Relaxed structures from a DFT study of Zn(N(CH3)2)(C2H5) adsorbed on W(110)

They can include metastable forms and reference structures, such as a clean host or a free molecule. Learned potentials proposed many of the starting structures, and made any amorphous part.

A slab (C4H11NW64Zn), relaxed in rev-vdW-DF2 with the first 32 atoms held:
81
Lattice="10.9878 0 0 -3.6626 10.3594 0 0 0 25" pbc="T T F"
W 0 0 6
W 2.747 0 6
W 5.494 0 6
W 8.241 0 6
W -0.916 2.59 6
W 1.831 2.59 6
W 4.578 2.59 6
W 7.325 2.59 6
W -1.831 5.18 6
W 0.916 5.18 6
W 3.663 5.18 6
W 6.41 5.18 6
W -2.747 7.769 6
W 0 7.769 6
W 2.747 7.769 6
W 5.494 7.769 6
W 0.916 1.295 8.243
W 3.663 1.295 8.243
W 6.41 1.295 8.243
W 9.156 1.295 8.243
W 0 3.885 8.243
W 2.747 3.885 8.243
W 5.494 3.885 8.243
W 8.241 3.885 8.243
W -0.916 6.475 8.243
W 1.831 6.475 8.243
W 4.578 6.475 8.243
W 7.325 6.475 8.243
W -1.831 9.064 8.243
W 0.916 9.064 8.243
W 3.663 9.064 8.243
W 6.41 9.064 8.243
W 0.001 0.003 10.484
W 2.746 -0.001 10.491
W 1.829 2.588 10.483
W 4.573 2.584 10.475
W 7.324 2.594 10.489
W 10.047 2.607 10.504
W 0.918 5.178 10.489
W 3.66 5.178 10.484
W 6.432 5.163 10.501
W 9.153 5.178 10.487
W -2.744 7.776 10.476
W 0.003 7.769 10.489
W 2.75 7.768 10.493
W 5.493 7.774 10.482
W 1.833 10.357 10.488
W 4.581 10.358 10.489
W 6.401 1.281 12.64
W 9.152 1.275 12.637
W 5.479 3.848 12.645
W 0.017 3.896 12.636
W -0.904 6.487 12.64
W 7.363 6.504 12.632
W 0.915 1.296 12.655
W 3.662 1.302 12.651
W 2.744 3.889 12.657
W 1.844 6.478 12.66
W 4.588 6.463 12.674
W 3.664 9.048 12.66
W -1.837 9.065 12.653
W 0.915 9.065 12.664
W 6.404 9.066 12.655
W 8.236 3.886 12.94
N 8.411 3.752 14.938
Zn 5.993 5.478 14.858
H 7.118 2.093 15.243
H -1.402 5.495 15.254
C 7.902 2.654 15.769
C 9.309 4.565 15.769
H 8.722 1.956 16.025
H -0.753 4.001 15.995
H 6.219 8.077 16.504
H 7.485 3.05 16.712
H 8.821 4.818 16.726
H 7.782 7.277 16.707
C 6.063 5.911 16.789
C 6.733 7.264 17.042
H 5.017 5.915 17.136
H 6.576 5.098 17.328
H 6.728 7.527 18.114

A slab (C4H11NW64Zn), relaxed in rev-vdW-DF2 with the first 32 atoms held:
81
Lattice="10.9878 0 0 -3.6626 10.3594 0 0 0 25" pbc="T T F"
W 0 0 6
W 2.747 0 6
W 5.494 0 6
W 8.241 0 6
W -0.916 2.59 6
W 1.831 2.59 6
W 4.578 2.59 6
W 7.325 2.59 6
W -1.831 5.18 6
W 0.916 5.18 6
W 3.663 5.18 6
W 6.41 5.18 6
W -2.747 7.769 6
W 0 7.769 6
W 2.747 7.769 6
W 5.494 7.769 6
W 0.916 1.295 8.243
W 3.663 1.295 8.243
W 6.41 1.295 8.243
W 9.156 1.295 8.243
W 0 3.885 8.243
W 2.747 3.885 8.243
W 5.494 3.885 8.243
W 8.241 3.885 8.243
W -0.916 6.475 8.243
W 1.831 6.475 8.243
W 4.578 6.475 8.243
W 7.325 6.475 8.243
W -1.831 9.064 8.243
W 0.916 9.064 8.243
W 3.663 9.064 8.243
W 6.41 9.064 8.243
W 2.75 0.001 10.484
W 5.491 0.002 10.489
W 8.245 0.001 10.489
W 10.965 0.016 10.501
W -0.915 2.586 10.488
W 1.837 2.596 10.474
W 4.581 2.592 10.483
W 7.351 2.572 10.505
W 0.914 5.183 10.489
W 3.663 5.18 10.491
W 6.409 5.177 10.483
W 9.154 5.182 10.489
W -2.746 7.767 10.484
W -0.003 7.772 10.493
W 2.744 7.77 10.489
W 5.49 7.763 10.475
W 0.935 1.341 12.635
W 6.394 1.284 12.637
W 0.008 3.901 12.64
W 8.246 3.903 12.637
W 6.374 9.033 12.637
W 3.65 9.052 12.641
W 3.668 1.292 12.656
W 2.749 3.88 12.652
W 5.495 3.884 12.655
W -0.918 6.49 12.66
W 1.831 6.475 12.664
W 4.584 6.475 12.651
W 7.33 6.472 12.656
W -1.845 9.074 12.675
W 0.9 9.062 12.661
W 9.163 1.29 12.941
Zn -3.309 10.117 14.843
N 8.991 1.412 14.944
H -0.733 3.093 15.257
H 4.21 9.993 15.264
C 8.119 0.573 15.777
C 9.453 2.54 15.765
H 7.177 1.108 16.004
H 8.616 3.237 15.963
H 8.618 0.337 16.734
H 9.831 2.175 16.737
H -1.737 8.238 16.743
H -0.874 9.783 16.729
C -3.054 9.99 16.802
C -1.751 9.264 17.145
H 0.605 0.654 17.211
H 7.061 9.461 17.218
H -1.601 9.189 18.236

A slab (C4H11NW64Zn), relaxed in rev-vdW-DF2 with the first 32 atoms held:
81
Lattice="10.9878 0 0 -3.6626 10.3594 0 0 0 25" pbc="T T F"
W 0 0 6
W 2.747 0 6
W 5.494 0 6
W 8.241 0 6
W -0.916 2.59 6
W 1.831 2.59 6
W 4.578 2.59 6
W 7.325 2.59 6
W -1.831 5.18 6
W 0.916 5.18 6
W 3.663 5.18 6
W 6.41 5.18 6
W -2.747 7.769 6
W 0 7.769 6
W 2.747 7.769 6
W 5.494 7.769 6
W 0.916 1.295 8.243
W 3.663 1.295 8.243
W 6.41 1.295 8.243
W 9.156 1.295 8.243
W 0 3.885 8.243
W 2.747 3.885 8.243
W 5.494 3.885 8.243
W 8.241 3.885 8.243
W -0.916 6.475 8.243
W 1.831 6.475 8.243
W 4.578 6.475 8.243
W 7.325 6.475 8.243
W -1.831 9.064 8.243
W 0.916 9.064 8.243
W 3.663 9.064 8.243
W 6.41 9.064 8.243
W 0.001 0.003 10.484
W 2.746 -0.001 10.491
W 1.829 2.588 10.483
W 4.573 2.584 10.475
W 7.324 2.594 10.489
W 10.047 2.607 10.504
W 0.918 5.178 10.489
W 3.66 5.178 10.484
W 6.432 5.163 10.501
W 9.153 5.178 10.487
W -2.744 7.776 10.476
W 0.003 7.769 10.489
W 2.749 7.768 10.493
W 5.493 7.774 10.482
W 1.833 10.357 10.488
W 4.58 10.358 10.489
W 6.401 1.282 12.64
W 9.151 1.276 12.637
W 5.479 3.847 12.644
W 0.016 3.895 12.636
W -0.904 6.487 12.64
W 7.362 6.504 12.632
W 0.915 1.295 12.655
W 3.662 1.301 12.651
W 2.744 3.889 12.657
W 1.844 6.478 12.66
W 4.588 6.463 12.674
W 3.664 9.048 12.66
W -1.837 9.065 12.653
W 0.915 9.065 12.663
W 6.404 9.066 12.655
W 8.237 3.889 12.941
N 8.416 3.772 14.94
Zn 5.985 5.472 14.858
H -1.438 5.544 15.248
H 7.164 2.083 15.251
C 7.931 2.667 15.776
C 9.294 4.611 15.767
H 8.768 1.991 16.039
H -0.757 4.069 16
H 6.121 8.069 16.515
H 7.501 3.058 16.716
H 8.797 4.859 16.722
H 7.706 7.316 16.729
C 6.029 5.898 16.791
H 4.981 5.868 17.13
C 6.654 7.27 17.054
H 6.563 5.099 17.331
H 6.632 7.529 18.127

A slab (C4H11NW64Zn), relaxed in rev-vdW-DF2 with the first 32 atoms held:
81
Lattice="10.9878 0 0 -3.6626 10.3594 0 0 0 25" pbc="T T F"
W 0 0 6
W 2.747 0 6
W 5.494 0 6
W 8.241 0 6
W -0.916 2.59 6
W 1.831 2.59 6
W 4.578 2.59 6
W 7.325 2.59 6
W -1.831 5.18 6
W 0.916 5.18 6
W 3.663 5.18 6
W 6.41 5.18 6
W -2.747 7.769 6
W 0 7.769 6
W 2.747 7.769 6
W 5.494 7.769 6
W 0.916 1.295 8.243
W 3.663 1.295 8.243
W 6.41 1.295 8.243
W 9.156 1.295 8.243
W 0 3.885 8.243
W 2.747 3.885 8.243
W 5.494 3.885 8.243
W 8.241 3.885 8.243
W -0.916 6.475 8.243
W 1.831 6.475 8.243
W 4.578 6.475 8.243
W 7.325 6.475 8.243
W -1.831 9.064 8.243
W 0.916 9.064 8.243
W 3.663 9.064 8.243
W 6.41 9.064 8.243
W -0.001 0.004 10.488
W 2.721 0.018 10.505
W -0.893 2.574 10.501
W 1.828 2.589 10.489
W 4.581 2.588 10.489
W 7.322 2.589 10.484
W -1.832 5.183 10.484
W 0.919 5.187 10.474
W 3.666 5.179 10.489
W 6.413 5.177 10.493
W -2.745 7.768 10.489
W 0.001 7.772 10.483
W 2.747 7.77 10.491
W 5.495 7.766 10.489
W 1.829 10.358 10.483
W 4.573 10.353 10.475
W 9.137 1.249 12.635
W 3.678 1.306 12.637
W 0.035 3.917 12.636
W 2.759 3.897 12.641
W -1.836 9.046 12.637
W 6.402 9.048 12.641
W 6.404 1.298 12.656
W 5.51 3.888 12.661
W 8.255 3.875 12.675
W -0.92 6.478 12.656
W 1.826 6.475 12.651
W 4.578 6.475 12.664
W 7.328 6.459 12.661
W 0.914 9.065 12.655
W 3.66 9.069 12.652
W 0.909 1.3 12.941
Zn 9.72 2.834 14.843
N 1.083 1.179 14.944
H 2.211 2.953 15.261
H 7.14 9.863 15.261
C 0.614 0.058 15.77
C 1.965 2.013 15.772
H 2.908 1.475 15.99
H -2.214 9.72 15.976
H 0.232 0.43 16.737
H 1.476 2.247 16.734
H 7.305 3.309 16.725
C 9.468 2.967 16.802
H 8.263 4.797 16.753
C 8.212 3.77 17.146
H 9.406 1.942 17.203
H -0.617 3.436 17.226
H 8.064 3.846 18.238

A slab (C4H11NW64Zn), relaxed in rev-vdW-DF2 with the first 32 atoms held:
81
Lattice="10.9878 0 0 -3.6626 10.3594 0 0 0 25" pbc="T T F"
W 0 0 6
W 2.747 0 6
W 5.494 0 6
W 8.241 0 6
W -0.916 2.59 6
W 1.831 2.59 6
W 4.578 2.59 6
W 7.325 2.59 6
W -1.831 5.18 6
W 0.916 5.18 6
W 3.663 5.18 6
W 6.41 5.18 6
W -2.747 7.769 6
W 0 7.769 6
W 2.747 7.769 6
W 5.494 7.769 6
W 0.916 1.295 8.243
W 3.663 1.295 8.243
W 6.41 1.295 8.243
W 9.156 1.295 8.243
W 0 3.885 8.243
W 2.747 3.885 8.243
W 5.494 3.885 8.243
W 8.241 3.885 8.243
W -0.916 6.475 8.243
W 1.831 6.475 8.243
W 4.578 6.475 8.243
W 7.325 6.475 8.243
W -1.831 9.064 8.243
W 0.916 9.064 8.243
W 3.663 9.064 8.243
W 6.41 9.064 8.243
W 5.49 0.005 10.485
W 8.236 0 10.49
W 1.824 2.585 10.481
W 4.555 2.605 10.506
W 7.322 2.59 10.484
W 10.068 2.588 10.486
W -1.825 5.178 10.485
W 0.939 5.164 10.506
W 3.664 5.181 10.488
W 6.417 5.178 10.487
W -2.743 7.766 10.491
W 0.002 7.767 10.486
W 2.744 7.775 10.486
W 5.493 7.768 10.489
W 7.318 10.346 10.47
W -0.916 10.358 10.489
W 5.527 3.9 12.642
W 1.833 6.498 12.647
W 4.596 6.495 12.628
W 6.415 9.07 12.649
W 0.902 1.274 12.652
W 3.652 1.288 12.655
W 6.402 1.295 12.654
W 9.149 1.301 12.655
W -0.002 3.872 12.656
W 8.253 3.885 12.655
W -0.913 6.466 12.657
W 7.338 6.476 12.66
W -1.827 9.06 12.659
W 0.914 9.07 12.655
W 3.661 9.073 12.656
W 2.779 3.911 12.881
Zn 1.492 2.534 14.878
N 2.944 4.056 14.998
H 1.582 5.677 15.205
H 4.359 2.512 15.38
H 4.996 4.172 15.565
H 3.29 6.065 15.608
C 4.107 3.524 15.726
C 2.505 5.285 15.669
H -2.039 9.932 16.018
H -0.011 1.421 16.601
C 1.073 1.609 16.59
H 2.953 0.485 16.749
H 2.29 5.09 16.737
C 1.864 0.32 16.792
H 3.901 3.493 16.811
H 1.294 2.347 17.381
H -2.018 10.22 17.772
